Relaxed structures from a DFT study of an O vacancy near the interface of amorphous HfO2 on amorphous InGaZnO4

They can include metastable forms and reference structures, such as a clean host or a free molecule. Learned potentials proposed many of the starting structures, and made any amorphous part.

A periodic cell (Ga20Hf40In20O159Zn20, charge +2), relaxed in r2SCAN:
259
Lattice="11 0 0 0 11 0 0 0 26.3517" pbc="T T T"
O 7.825 1.055 0.074
O 5.992 8.414 0.132
In 1.675 9.346 0.238
O 4.335 5.707 0.418
O 5.144 0.098 0.469
Ga 0.827 4.347 0.731
O 3.383 8.286 0.66
O 10.336 5.6 0.85
In 9.489 2.163 0.885
Zn 5.187 2.029 0.997
O 0.177 7.958 1.149
Zn 6.917 7.505 1.61
O 7.595 9.778 1.554
O 7.138 5.444 1.668
In 4.813 9.569 1.824
In 1.858 1.062 1.906
In 9.659 9.529 1.882
O 0.712 10.302 1.881
O 0.717 2.847 1.991
O 1.793 5.366 2.033
Zn 7.226 0.591 2.101
In 3.588 6.606 2.148
O 3.623 2.194 2.227
Ga 8.965 5.513 2.19
O 8.721 7.437 2.334
O 6.566 2.419 2.366
Ga 0.63 6.802 2.532
O 9.198 3.681 2.606
O 9.204 0.902 2.683
Zn 6.143 4.212 2.826
O 5.277 7.731 2.807
O 3.192 10.484 2.825
Zn 2.941 3.822 2.945
O 1.994 7.829 3.181
O 5.813 10.849 3.432
O 4.525 4.915 3.513
O 10.421 5.928 3.647
Ga 1.654 9.634 3.586
Zn 4.222 0.98 3.719
Zn 8.154 2.45 3.801
In 0.067 3.848 3.782
O 10.245 9.249 3.948
O 1.213 0.586 4.126
In 9.019 7.556 4.538
In 10.17 0.329 4.589
O 1.955 3.948 4.641
O 7.587 5.876 4.585
In 5.684 6.96 4.716
Ga 6.758 10.252 4.867
O 7.14 8.506 5.011
O 6.849 3.108 5.101
O 3.604 6.654 5.131
O 10.137 2.603 5.155
O 8.155 0.481 5.258
O 3.739 1.782 5.439
O 2.12 9.43 5.456
In 3.61 4.608 5.689
Ga 7.236 4.679 5.943
Zn 5.497 2.03 6.045
In 2.03 0.571 6.106
Ga 2.957 7.962 6.177
O 5.56 5.363 6.408
O 5.923 10.982 6.375
O 9.855 7.485 6.484
O 10.952 10.692 6.509
Zn 0.33 8.768 6.753
Ga 10.611 3.024 6.882
O 4.672 8.373 6.867
Ga 7.787 0.865 7.051
O 0.039 4.736 7.382
O 8.327 4.79 7.433
O 1.737 7.429 7.434
O 1.001 1.903 7.549
Ga 9.698 6.057 7.585
Ga 4.836 10.053 7.558
O 6.545 2.14 7.721
Zn 5.484 6.811 7.742
O 9.226 2.09 7.752
O 3.202 4.25 7.831
O 3.14 10.775 7.825
Zn 1.679 5.598 8.055
O 8.473 10.576 8.165
In 10.438 0.386 8.451
O 7.207 7.185 8.567
Zn 2.227 2.737 8.74
O 0.624 9.587 8.899
In 7.873 3.302 8.96
O 5.728 10.342 9.132
In 7.538 9.103 9.216
Zn 5.617 1.238 9.254
O 10.221 6.652 9.329
O 4.542 6.218 9.358
Ga 2.407 9.992 9.351
Ga 4.377 4.35 9.547
O 4.121 2.409 9.592
O 3.654 8.743 9.904
O 6.266 4.358 10.014
O 2.013 5.582 9.998
Ga 10.88 8.313 10.04
O 10.098 0.97 10.433
Ga 3.007 7.055 10.411
O 7.017 1.8 10.465
In 6.527 6.441 10.463
O 1.555 2.792 10.602
O 9.052 3.865 10.589
O 9.264 9.054 10.575
O 2.309 0.103 10.768
Ga 9.702 5.593 10.77
O 6.563 8.496 11.005
O 1.361 8.008 11.108
In 8.345 0.519 11.381
In 3.27 1.831 11.431
Ga 4.838 8.937 11.356
Zn 0.576 0.394 11.519
O 3.729 4.237 11.541
Ga 1.739 4.418 11.451
O 8.299 6.369 11.634
Zn 6.839 3.305 11.78
O 4.337 7.04 11.832
O 0.028 5.053 11.915
In 9.917 3.155 12.456
In 8.883 8.485 12.61
O 0.001 9.835 12.627
Ga 4.462 5.444 12.77
O 4.793 9.957 12.815
O 8.098 2.123 12.91
O 6.155 4.621 13.022
Ga 1.088 8.333 12.998
O 0.166 1.621 13.088
O 7.981 10.46 13.068
O 3.147 1.214 13.37
O 1.651 3.986 13.382
O 10.529 7.344 13.372
O 2.07 6.753 13.513
Zn 7.799 5.872 13.614
O 7.444 7.737 13.828
Zn 6.227 9.164 13.929
O 9.491 4.582 13.957
Hf 0.361 5.624 14.121
Zn 10.712 10.89 14.131
Zn 3.511 10.357 14.227
Hf 1.744 2.26 14.383
O 4.25 5.564 14.598
Hf 7.702 0.999 14.7
O 1.981 9.028 14.651
O 5.905 2.267 15.14
O 4.73 8.322 15.215
Hf 5.64 4.272 15.324
Hf 3.06 7.202 15.275
O 9.361 0.123 15.41
O 7.311 5.249 15.496
O 6.58 10.524 15.468
O 1.023 0.441 15.579
O 0.42 2.991 15.737
O 8.705 2.482 15.788
O 3.142 2.875 15.781
O 10.276 6.078 15.834
O 1.728 5.6 15.878
Hf 9.108 4.442 16.135
O 3.993 10.776 16.094
Hf 4.583 1.544 16.586
Hf 10.347 1.449 16.713
Hf 5.67 9.205 16.802
Hf 1.129 9.731 16.778
O 7.328 8.086 17.013
O 2.237 7.909 17.066
O 10.654 8.287 17.143
Hf 1.833 3.553 17.348
O 5.391 4.325 17.267
Hf 0.545 6.458 17.422
O 10.804 4.325 17.599
O 4.875 7.473 17.811
O 10.492 10.685 17.807
O 8.212 4.794 17.896
O 5.871 1.519 18.062
Hf 6.649 6.244 18.132
O 1.029 1.946 18.233
Hf 8.908 8.805 18.156
O 2.283 10.318 18.226
O 9.309 2.027 18.348
O 3.458 2.442 18.263
O 2.042 5.256 18.548
O 7.892 10.477 18.582
O 5.075 9.932 18.653
Hf 3.455 8.544 19.019
Hf 5.212 3.331 19.183
O 8.016 7.268 19.246
Hf 9.736 3.858 19.286
O 10.499 6.166 19.278
Hf 2.499 0.901 19.618
Hf 9.561 0.456 19.656
O 5.709 5.412 19.661
O 1.564 7.851 19.668
Hf 6.238 0.282 19.81
O 9.904 9.05 19.951
O 6.794 2.598 20.203
O 4.492 1.321 20.347
Hf 1.292 5.833 20.369
O 0.463 0.272 20.526
O 8.518 4.838 20.49
O 0.369 4.055 20.634
O 2.885 10.015 20.584
O 4.175 7.672 20.664
O 9.609 2.273 20.79
O 4.122 3.882 20.787
Hf 9.18 6.711 20.909
O 8.03 0.221 20.969
Hf 0.705 9.211 21.044
O 2.204 2.065 21.301
O 5.923 9.955 21.49
Hf 4.6 5.777 21.59
O 0.078 7.057 21.733
Hf 7.523 3.594 21.793
Hf 0.319 2.281 21.864
O 7.883 7.858 21.898
O 2.472 5.973 21.968
Hf 4.066 2.377 22.304
O 6.439 5.249 22.26
Hf 4.095 9.269 22.252
Hf 7.829 9.811 22.43
O 10.046 9.61 22.546
O 2.005 8.73 22.582
O 3.954 0.271 22.829
O 8.869 5.574 22.835
O 6.102 2.469 22.887
O 5.016 7.421 23.085
O 4.076 4.328 23.195
O 8.664 2.887 23.317
O 0.557 0.845 23.43
Hf 1.47 6.998 23.446
O 0.358 3.435 23.506
Hf 7.196 6.733 23.561
O 8.464 0.106 24.041
O 7.184 8.767 24.14
O 3.207 2.161 24.285
Hf 9.633 4.436 24.38
Hf 10.356 10.438 24.378
O 3.901 9.301 24.495
O 6.071 0.315 24.56
Hf 7.239 2.015 24.604
O 0.033 6.049 24.571
O 2.891 6.375 24.698
Hf 4.075 0.275 24.861
O 5.835 5.859 24.871
O 0.566 8.647 24.891
Hf 1.151 2.087 24.988
Hf 3.938 4.359 25.162
O 8.455 6.357 25.237
Hf 4.528 7.448 25.292
O 5.507 3.07 25.724
O 8.182 3.618 25.656
Hf 7.223 10.034 25.804
O 10.757 0.81 25.915
O 10.7 3.342 25.922
Hf 10.117 7.286 25.87
O 9.257 9.253 25.921
O 2.204 3.713 26.011
O 2.34 0.416 26.118
Zn 6.78 4.845 26.228

A periodic cell (Ga20Hf40In20O159Zn20, charge +2), relaxed in r2SCAN:
259
Lattice="11 0 0 0 11 0 0 0 26.3517" pbc="T T T"
O 7.853 1.065 0.086
O 6.014 8.43 0.122
In 1.681 9.361 0.248
O 4.36 5.714 0.409
O 5.162 0.111 0.488
O 3.398 8.304 0.649
Ga 0.848 4.344 0.731
In 9.527 2.15 0.89
O 10.369 5.612 0.864
Zn 5.19 2.038 0.989
O 0.181 7.965 1.162
O 7.159 5.447 1.63
Zn 6.921 7.498 1.587
O 7.61 9.787 1.56
In 4.827 9.58 1.831
In 1.868 1.07 1.916
In 9.665 9.504 1.895
O 0.712 10.308 1.899
O 0.707 2.841 1.992
O 1.811 5.363 2.039
Zn 7.224 0.591 2.125
In 3.583 6.631 2.106
O 3.63 2.213 2.244
Ga 8.978 5.516 2.182
O 6.539 2.421 2.394
O 8.711 7.429 2.355
Ga 0.633 6.795 2.54
O 9.204 3.69 2.593
O 9.178 0.934 2.728
Zn 6.123 4.235 2.744
O 5.279 7.735 2.787
O 3.197 10.5 2.828
Zn 2.974 3.853 2.962
O 2 7.833 3.178
O 4.556 4.972 3.516
O 5.821 10.838 3.485
Ga 1.666 9.641 3.591
Zn 4.235 0.989 3.725
O 10.428 5.925 3.662
Zn 8.142 2.487 3.782
In 0.066 3.838 3.788
O 10.205 9.238 3.97
O 1.181 0.586 4.139
In 10.133 0.318 4.608
O 1.964 3.944 4.639
O 7.576 5.828 4.577
In 8.982 7.539 4.552
In 5.658 6.882 4.667
Ga 6.722 10.205 4.937
O 7.081 8.449 5.051
O 10.11 2.615 5.167
O 6.887 3.042 5.158
O 3.595 6.666 5.182
O 8.139 0.393 5.339
O 3.728 1.756 5.457
O 2.124 9.447 5.455
In 3.557 4.635 5.744
Ga 7.222 4.647 5.947
In 1.993 0.574 6.109
Zn 5.479 2.021 6.05
Ga 2.937 7.983 6.21
O 5.544 5.328 6.424
O 9.777 7.483 6.523
O 10.905 10.679 6.538
O 5.907 10.946 6.479
Zn 0.267 8.761 6.766
Ga 10.555 3.031 6.9
O 4.627 8.379 6.966
Ga 7.748 0.864 7.093
O 0.033 4.729 7.424
O 8.316 4.77 7.437
O 1.666 7.447 7.413
O 0.945 1.899 7.545
Ga 9.685 6.034 7.603
Ga 4.757 10.063 7.623
O 6.504 2.154 7.743
O 9.18 2.085 7.784
Zn 5.468 6.788 7.751
O 3.06 10.773 7.835
O 3.128 4.311 7.855
Zn 1.641 5.67 8.158
O 8.385 10.604 8.286
In 10.396 0.39 8.479
O 7.162 7.112 8.649
Zn 2.13 2.797 8.719
O 0.524 9.541 8.907
In 7.815 3.33 8.985
In 7.681 8.975 9.235
Zn 5.546 1.362 9.265
Ga 2.289 9.961 9.329
O 5.552 10.438 9.289
O 4.499 6.237 9.37
O 10.197 6.617 9.362
O 4.009 2.449 9.549
Ga 4.318 4.373 9.561
O 3.59 8.743 9.841
O 6.197 4.357 10.048
O 2.038 5.662 10.093
Ga 10.887 8.251 10.095
O 10.054 0.925 10.468
O 6.962 1.792 10.492
O 1.435 2.862 10.568
O 8.983 3.849 10.63
In 6.365 6.483 10.588
Ga 3.096 7.094 10.573
O 9.278 8.97 10.649
O 2.224 0.123 10.713
Ga 9.595 5.589 10.803
Ga 4.94 9.522 10.865
O 6.528 8.609 10.976
O 1.389 8.067 11.153
In 8.291 0.523 11.423
In 3.135 1.885 11.389
Ga 1.669 4.455 11.476
Zn 0.52 0.322 11.568
O 3.664 4.146 11.569
O 8.198 6.37 11.66
Zn 6.826 3.289 11.808
O 10.953 5.073 11.927
O 4.508 6.885 11.904
In 9.908 3.126 12.473
O 4.642 9.867 12.614
In 8.827 8.501 12.706
O 10.914 9.8 12.679
Ga 4.439 5.287 12.812
O 8.072 2.113 12.935
Ga 1.038 8.311 13.02
O 0.11 1.568 13.111
O 6.146 4.544 13.091
O 7.948 10.466 13.126
O 3.091 1.201 13.299
O 1.561 3.929 13.39
O 2.044 6.689 13.447
O 10.475 7.326 13.406
Zn 5.754 8.524 13.437
Zn 7.792 5.797 13.646
O 7.341 7.666 13.83
O 9.472 4.549 13.982
Hf 0.325 5.603 14.131
Zn 3.474 10.36 14.105
Zn 10.54 10.873 14.153
Hf 1.725 2.196 14.418
O 4.231 5.514 14.631
O 1.971 8.962 14.596
Hf 7.615 0.974 14.734
O 5.865 2.294 15.1
O 4.739 8.3 15.142
Hf 3.042 7.162 15.214
Hf 5.637 4.255 15.386
O 9.212 0.013 15.492
O 0.917 0.409 15.522
O 7.332 5.215 15.553
O 8.686 2.429 15.762
O 3.154 2.76 15.79
O 0.396 2.939 15.772
O 1.722 5.617 15.833
O 6.256 10.863 15.77
O 10.268 6.045 15.867
O 3.564 10.753 16.008
Hf 9.142 4.382 16.165
Hf 4.661 1.315 16.512
Hf 10.302 1.365 16.699
Hf 5.799 9.082 16.731
Hf 1.31 9.749 16.721
O 7.48 8.108 16.92
O 2.381 7.897 17.041
O 10.805 8.294 17.095
O 5.418 4.344 17.325
Hf 1.862 3.459 17.372
Hf 0.605 6.436 17.416
O 10.862 4.309 17.616
O 5.015 7.43 17.805
O 10.541 10.645 17.811
O 8.263 4.717 17.931
O 5.895 1.516 18.061
Hf 9.036 8.813 18.109
Hf 6.715 6.176 18.165
O 1.044 1.897 18.28
O 9.339 2.008 18.343
O 3.487 2.361 18.261
O 2.316 10.28 18.289
O 2.104 5.209 18.524
O 5.136 9.932 18.519
O 7.98 10.448 18.582
Hf 3.546 8.527 18.993
Hf 5.231 3.27 19.159
O 8.101 7.258 19.189
Hf 9.799 3.834 19.295
O 10.573 6.154 19.272
Hf 2.557 0.88 19.622
O 1.655 7.815 19.641
Hf 9.636 0.438 19.657
O 5.802 5.373 19.698
Hf 6.307 0.272 19.763
O 9.981 8.986 19.946
O 6.842 2.567 20.185
O 4.552 1.296 20.349
Hf 1.365 5.803 20.349
O 0.527 0.228 20.546
O 8.603 4.836 20.515
O 0.437 4.037 20.643
O 4.255 7.641 20.635
O 2.979 9.975 20.58
O 9.686 2.244 20.773
O 4.165 3.862 20.78
Hf 9.243 6.738 20.885
O 8.086 0.211 20.951
Hf 0.793 9.17 21.008
O 2.258 2.038 21.312
O 5.97 9.947 21.449
Hf 4.656 5.756 21.586
O 0.148 7.052 21.713
Hf 7.545 3.585 21.762
Hf 0.377 2.264 21.868
O 7.907 7.857 21.867
O 2.53 5.965 21.961
Hf 4.16 9.263 22.239
Hf 4.114 2.361 22.302
O 6.492 5.237 22.278
Hf 7.876 9.806 22.411
O 10.062 9.597 22.549
O 2.059 8.721 22.577
O 4.008 0.262 22.83
O 8.936 5.628 22.845
O 6.149 2.454 22.884
O 5.059 7.42 23.074
O 4.123 4.313 23.194
O 8.712 2.895 23.271
O 0.596 0.836 23.442
Hf 1.516 6.99 23.43
O 0.406 3.428 23.507
Hf 7.248 6.741 23.552
O 8.495 0.127 24.036
O 7.23 8.777 24.128
O 3.238 2.151 24.287
Hf 9.68 4.434 24.346
Hf 10.386 10.434 24.368
O 3.943 9.299 24.488
O 6.1 0.32 24.58
Hf 7.299 2.003 24.58
O 0.083 6.046 24.575
O 2.933 6.367 24.687
Hf 4.106 0.268 24.863
O 5.875 5.876 24.864
O 0.598 8.652 24.891
Hf 1.184 2.084 24.997
Hf 3.966 4.358 25.159
O 8.488 6.369 25.247
Hf 4.563 7.452 25.274
O 8.219 3.617 25.608
O 5.536 3.086 25.732
Hf 7.258 10.039 25.805
O 10.786 0.808 25.922
O 10.726 3.347 25.92
Hf 10.154 7.285 25.86
O 9.285 9.256 25.923
O 2.236 3.707 26.023
O 2.367 0.418 26.131
Zn 6.826 4.836 26.188

A periodic cell (Ga20Hf40In20O159Zn20, charge +1, net moment 1 μB), relaxed in r2SCAN:
259
Lattice="11 0 0 0 11 0 0 0 26.3517" pbc="T T T"
O 7.885 1.029 0.042
O 6.06 8.389 0.084
In 1.72 9.321 0.227
O 4.375 5.706 0.434
O 5.186 0.08 0.468
Ga 0.863 4.341 0.72
O 3.434 8.269 0.669
In 9.529 2.155 0.892
O 10.375 5.601 0.883
Zn 5.227 2.02 0.994
O 0.208 7.968 1.117
O 7.628 9.766 1.526
Zn 6.989 7.505 1.581
O 7.187 5.428 1.686
In 4.839 9.562 1.82
O 0.743 10.299 1.847
In 1.884 1.04 1.914
In 9.697 9.562 1.858
O 0.763 2.846 1.992
O 1.845 5.371 1.98
Zn 7.258 0.584 2.051
O 3.663 2.146 2.202
Ga 8.998 5.511 2.238
In 3.638 6.603 2.202
O 6.635 2.417 2.334
O 8.79 7.457 2.311
Ga 0.652 6.771 2.468
O 9.252 0.857 2.646
O 9.232 3.661 2.647
O 5.369 7.742 2.772
O 3.201 10.435 2.834
Zn 2.937 3.777 2.867
Zn 6.193 4.201 2.873
O 1.986 7.821 3.138
O 4.514 4.875 3.444
O 5.848 10.856 3.398
O 10.467 5.929 3.641
Ga 1.612 9.609 3.581
Zn 4.222 0.924 3.715
Zn 8.144 2.433 3.817
In 0.102 3.842 3.803
O 10.347 9.292 3.924
O 1.236 0.608 4.104
O 7.693 5.966 4.541
In 9.14 7.599 4.519
In 10.202 0.375 4.591
O 2.002 3.993 4.572
In 5.817 7.152 4.729
Ga 6.836 10.361 4.837
O 6.788 3.249 5.019
O 3.701 6.819 4.951
O 7.297 8.636 4.987
O 8.177 0.655 5.218
O 10.221 2.61 5.209
O 3.748 1.706 5.404
In 3.676 4.785 5.51
O 2.067 9.421 5.45
Ga 7.284 4.781 5.896
Zn 5.453 2.147 6.026
In 2.024 0.614 6.102
Ga 3.016 8.001 6.13
O 5.988 0.073 6.337
O 5.65 5.572 6.3
O 9.937 7.519 6.473
O 10.962 10.734 6.503
O 4.758 8.465 6.751
Zn 0.417 8.793 6.763
Ga 10.645 3.033 6.955
Ga 7.763 0.962 7.058
O 0.043 4.765 7.38
O 8.322 4.863 7.42
O 1.85 7.416 7.419
O 3.292 4.426 7.519
Ga 4.88 10.14 7.486
Ga 9.725 6.096 7.575
O 1.014 1.91 7.654
O 6.498 2.246 7.68
Zn 5.56 6.933 7.697
O 3.146 10.727 7.728
O 9.201 2.143 7.776
Zn 1.729 5.544 7.966
O 8.45 10.603 8.099
In 10.412 0.377 8.446
O 7.221 7.263 8.616
O 0.65 9.58 8.869
In 7.819 3.396 8.969
O 5.7 10.455 9.088
Zn 2.076 2.183 9.21
Ga 4.21 4.475 9.184
O 4.532 6.346 9.234
In 7.495 9.199 9.235
Zn 5.497 1.38 9.259
O 10.232 6.697 9.305
Ga 2.438 10.023 9.309
O 3.995 2.62 9.505
O 6.124 4.399 9.985
O 2.3 5.316 9.961
Ga 10.871 8.359 10.035
O 3.608 8.784 10.002
O 7.039 1.85 10.349
O 2.375 0.456 10.397
O 10.175 0.963 10.417
Ga 3.005 7.013 10.351
O 9.127 3.922 10.52
In 6.437 6.454 10.465
O 9.255 9.091 10.575
Ga 9.692 5.662 10.745
O 1.501 2.706 11.01
O 1.337 7.845 11.034
O 6.542 8.557 11.028
In 8.394 0.635 11.337
Ga 4.806 8.925 11.428
Zn 0.778 0.729 11.574
Ga 1.71 4.414 11.618
O 8.242 6.376 11.614
In 3.608 1.964 11.66
Zn 6.516 3.23 11.762
O 4.402 6.975 11.77
O 0.031 5.21 11.91
O 3.534 4.176 12.042
In 9.78 3.264 12.471
In 8.593 8.431 12.499
O 0.384 10.007 12.527
O 7.904 2.185 12.857
Ga 4.436 5.491 12.887
Ga 1.072 8.343 12.925
O 4.616 9.851 12.935
O 7.925 10.488 12.954
O 6.128 4.644 13.077
O 10.793 1.625 13.196
O 2.679 1.1 13.336
O 10.421 7.527 13.355
O 2.059 6.782 13.463
O 1.256 3.985 13.61
Zn 7.729 5.848 13.704
O 7.23 7.697 13.807
O 9.409 4.654 13.982
Zn 10.416 10.74 13.952
Hf 0.272 5.769 14.137
Zn 5.96 9.046 14.134
Zn 3.251 10.414 14.2
Hf 1.431 2.199 14.46
Hf 7.438 0.974 14.573
O 4.29 5.635 14.724
O 1.919 8.955 14.732
O 5.654 2.245 15.059
Hf 3.061 7.254 15.31
O 9.034 10.925 15.271
Hf 5.644 4.255 15.357
O 0.694 0.363 15.53
O 4.748 8.34 15.524
O 6.216 10.63 15.53
O 7.337 5.168 15.614
O 8.436 2.37 15.697
O 1.673 5.751 15.821
O 2.867 2.728 15.861
O 0.086 2.841 15.928
O 10.214 6.026 15.911
O 3.356 10.856 16.101
Hf 9.187 4.292 16.166
Hf 9.986 1.192 16.541
Hf 4.434 1.404 16.549
Hf 1.279 9.758 16.727
O 7.531 7.835 16.927
O 10.802 8.274 17.1
Hf 5.994 9.12 17.053
O 2.4 7.9 17.168
O 5.361 4.26 17.294
Hf 0.604 6.435 17.441
Hf 1.725 3.373 17.512
O 10.862 4.355 17.678
O 10.366 10.6 17.765
O 8.29 4.606 17.937
O 5.829 1.467 18.006
O 5.142 7.475 18.032
Hf 6.768 6.108 18.142
Hf 9.014 8.681 18.127
O 9.277 1.933 18.297
O 3.438 2.31 18.282
O 7.581 10.116 18.295
O 2.157 10.286 18.378
O 2.094 5.162 18.561
O 4.948 9.994 18.622
O 0.972 1.964 18.655
Hf 3.512 8.51 19.043
Hf 5.217 3.242 19.165
Hf 9.784 3.719 19.286
O 10.566 6.202 19.313
O 8.111 7.167 19.255
Hf 9.803 0.392 19.643
Hf 6.272 0.26 19.724
Hf 2.557 0.836 19.71
O 5.818 5.277 19.686
O 1.643 7.782 19.71
O 9.984 9.104 19.903
O 6.83 2.502 20.173
O 4.548 1.285 20.378
Hf 1.349 5.78 20.376
O 8.611 4.731 20.52
O 0.571 0.195 20.648
O 2.965 9.932 20.639
O 8.127 0.06 20.717
O 0.37 4.053 20.706
O 4.239 7.608 20.694
O 9.71 2.156 20.766
O 4.153 3.835 20.791
Hf 9.241 6.615 20.941
Hf 0.791 9.127 21.066
O 2.263 2.038 21.377
O 5.987 9.955 21.465
Hf 4.649 5.723 21.587
Hf 7.5 3.554 21.759
O 0.131 7.041 21.757
Hf 0.379 2.266 21.891
O 7.933 7.824 21.859
O 2.519 5.922 21.984
Hf 4.111 2.342 22.329
O 6.494 5.227 22.272
Hf 4.176 9.228 22.274
Hf 7.905 9.779 22.343
O 10.094 9.577 22.533
O 2.079 8.677 22.616
O 4.008 0.232 22.844
O 6.144 2.42 22.882
O 8.929 5.607 22.855
O 5.088 7.396 23.108
O 4.142 4.295 23.209
O 8.698 2.899 23.257
O 0.607 0.829 23.452
O 0.398 3.417 23.533
Hf 1.518 6.953 23.46
Hf 7.233 6.736 23.567
O 8.51 0.131 23.954
O 7.27 8.778 24.082
O 3.256 2.13 24.302
Hf 9.676 4.415 24.363
Hf 10.384 10.426 24.359
O 3.953 9.269 24.516
O 6.112 0.303 24.566
Hf 7.304 1.983 24.58
O 0.074 6.02 24.598
O 2.939 6.331 24.703
Hf 4.117 0.245 24.872
O 5.885 5.829 24.882
O 0.598 8.628 24.878
Hf 1.195 2.06 25.013
Hf 3.992 4.339 25.179
O 8.476 6.35 25.255
Hf 4.567 7.409 25.319
O 8.23 3.592 25.625
O 5.561 3.056 25.728
Hf 7.26 10.011 25.774
O 10.783 0.797 25.913
O 10.734 3.334 25.932
Hf 10.143 7.279 25.866
O 9.29 9.256 25.887
O 2.251 3.688 26.015
O 2.374 0.392 26.115
Zn 6.841 4.822 26.242
